Relaxed crystal structures

CsPI3 (P21/c), relaxed in r2SCAN+rVV10:
{"group": "P2_1/c", "cell": {"a": 6.332, "b": 8.946, "c": 14.956, "beta": 95.77}, "sites": [["Cs", "4e", 0.2575, 0.1512, 0.3835], ["P", "4e", 0.0701, 0.0938, 0.0422], ["I", "4e", 0.2718, 0.6835, 0.4069], ["I", "4e", 0.2233, 0.5726, 0.6649], ["I", "4e", 0.2817, 0.0843, 0.6537]]}

Cs3P2 (C2/c), relaxed in r2SCAN+rVV10:
{"group": "C2/c", "cell": {"a": 9.02, "b": 9.242, "c": 9.224, "beta": 103.93}, "sites": [["Cs", "4e", 0, 0.1717, 0.25], ["Cs", "8f", 0.2081, 0.4591, 0.977], ["P", "8f", 0.0785, 0.2053, 0.6791]]}

Cs5P2I2 (Cmce), relaxed in r2SCAN+rVV10:
{"group": "Cmce", "cell": {"a": 18.107, "b": 9.334, "c": 9.343}, "sites": [["Cs", "4a", 0, 0, 0], ["Cs", "16g", 0.1245, 0.1958, 0.3048], ["P", "8f", 0, 0.0818, 0.5817], ["I", "8d", 0.2179, 0, 0]]}

Cs5P2I (I4/mcm), relaxed in r2SCAN+rVV10:
{"group": "I4/mcm", "cell": {"a": 9.205, "c": 16.582}, "sites": [["Cs", "4c", 0, 0, 0], ["Cs", "16l", 0.1844, 0.6844, 0.1314], ["P", "8h", 0.4116, 0.9116, 0], ["I", "4a", 0, 0, 0.25]]}

CsP5 (Pmc21), relaxed in r2SCAN+rVV10:
{"group": "Pmc2_1", "cell": {"a": 6.565, "b": 7.801, "c": 12.516}, "sites": [["Cs", "2a", 0, -0.0001, 0], ["Cs", "2b", 0.5, 0.1655, 0.337], ["P", "2a", 0, 0.3603, 0.2809], ["P", "2a", 0, 0.3742, 0.8278], ["P", "2a", 0, 0.4048, 0.112], ["P", "2b", 0.5, 0.2279, 0.9735], ["P", "2b", 0.5, 0.3808, 0.8267], ["P", "2b", 0.5, 0.4065, 0.1037], ["P", "4c", 0.2456, 0.4069, 0.5788], ["P", "4c", 0.2488, 0.255, 0.7336]]}

CsI3 (Pnma), relaxed in r2SCAN+rVV10:
{"group": "Pnma", "cell": {"a": 10.94, "b": 6.756, "c": 10.054}, "sites": [["Cs", "4c", 0.1724, 0.25, 0.0316], ["I", "4c", 0.1246, 0.25, 0.5486], ["I", "4c", 0.3368, 0.25, 0.3562], ["I", "4c", 0.4274, 0.25, 0.7613]]}

CsI4 (P21/c), relaxed in r2SCAN+rVV10:
{"group": "P2_1/c", "cell": {"a": 10.138, "b": 8.904, "c": 11.125, "beta": 114.7}, "sites": [["Cs", "4e", 0.2244, 0.125, 0.3103], ["I", "4e", 0.0487, 0.6459, 0.9936], ["I", "4e", 0.172, 0.5175, 0.4547], ["I", "4e", 0.3815, 0.7097, 0.3928], ["I", "4e", 0.4409, 0.0963, 0.6833]]}

CsI7 (Cmcm), relaxed in r2SCAN+rVV10:
{"group": "Cmcm", "cell": {"a": 11.104, "b": 14.481, "c": 9.997}, "sites": [["Cs", "4c", 0, 0.0082, 0.25], ["I", "4c", 0, 0.7478, 0.25], ["I", "8e", 0.3007, 0, 0], ["I", "8f", 0, 0.2298, 0.0398], ["I", "8g", 0.1846, 0.3924, 0.25]]}

CsI5 (Cmcm), relaxed in r2SCAN+rVV10:
{"group": "Cmcm", "cell": {"a": 7.32, "b": 9.735, "c": 15.593}, "sites": [["Cs", "4c", 0, 0.0398, 0.25], ["I", "4c", 0, 0.6521, 0.25], ["I", "8f", 0, 0.1682, 0.0157], ["I", "8f", 0, 0.4034, 0.1199]]}

Cs3P2I9 (P-3m1), relaxed in r2SCAN+rVV10:
{"group": "P-3m1", "cell": {"a": 8.074, "c": 9.903}, "sites": [["Cs", "1a", 0, 0, 0], ["Cs", "2d", "1/3", "2/3", 0.3232], ["P", "2d", "1/3", "2/3", 0.813], ["I", "3e", 0.5, 0, 0], ["I", "6i", 0.1736, 0.8264, 0.67]]}

CsI2 (I4/mmm), relaxed in r2SCAN+rVV10:
{"group": "I4/mmm", "cell": {"a": 5.073, "c": 24.165}, "sites": [["Cs", "4e", 0, 0, 0.1429], ["I", "4e", 0, 0, 0.3048], ["I", "4e", 0, 0, 0.4401]]}
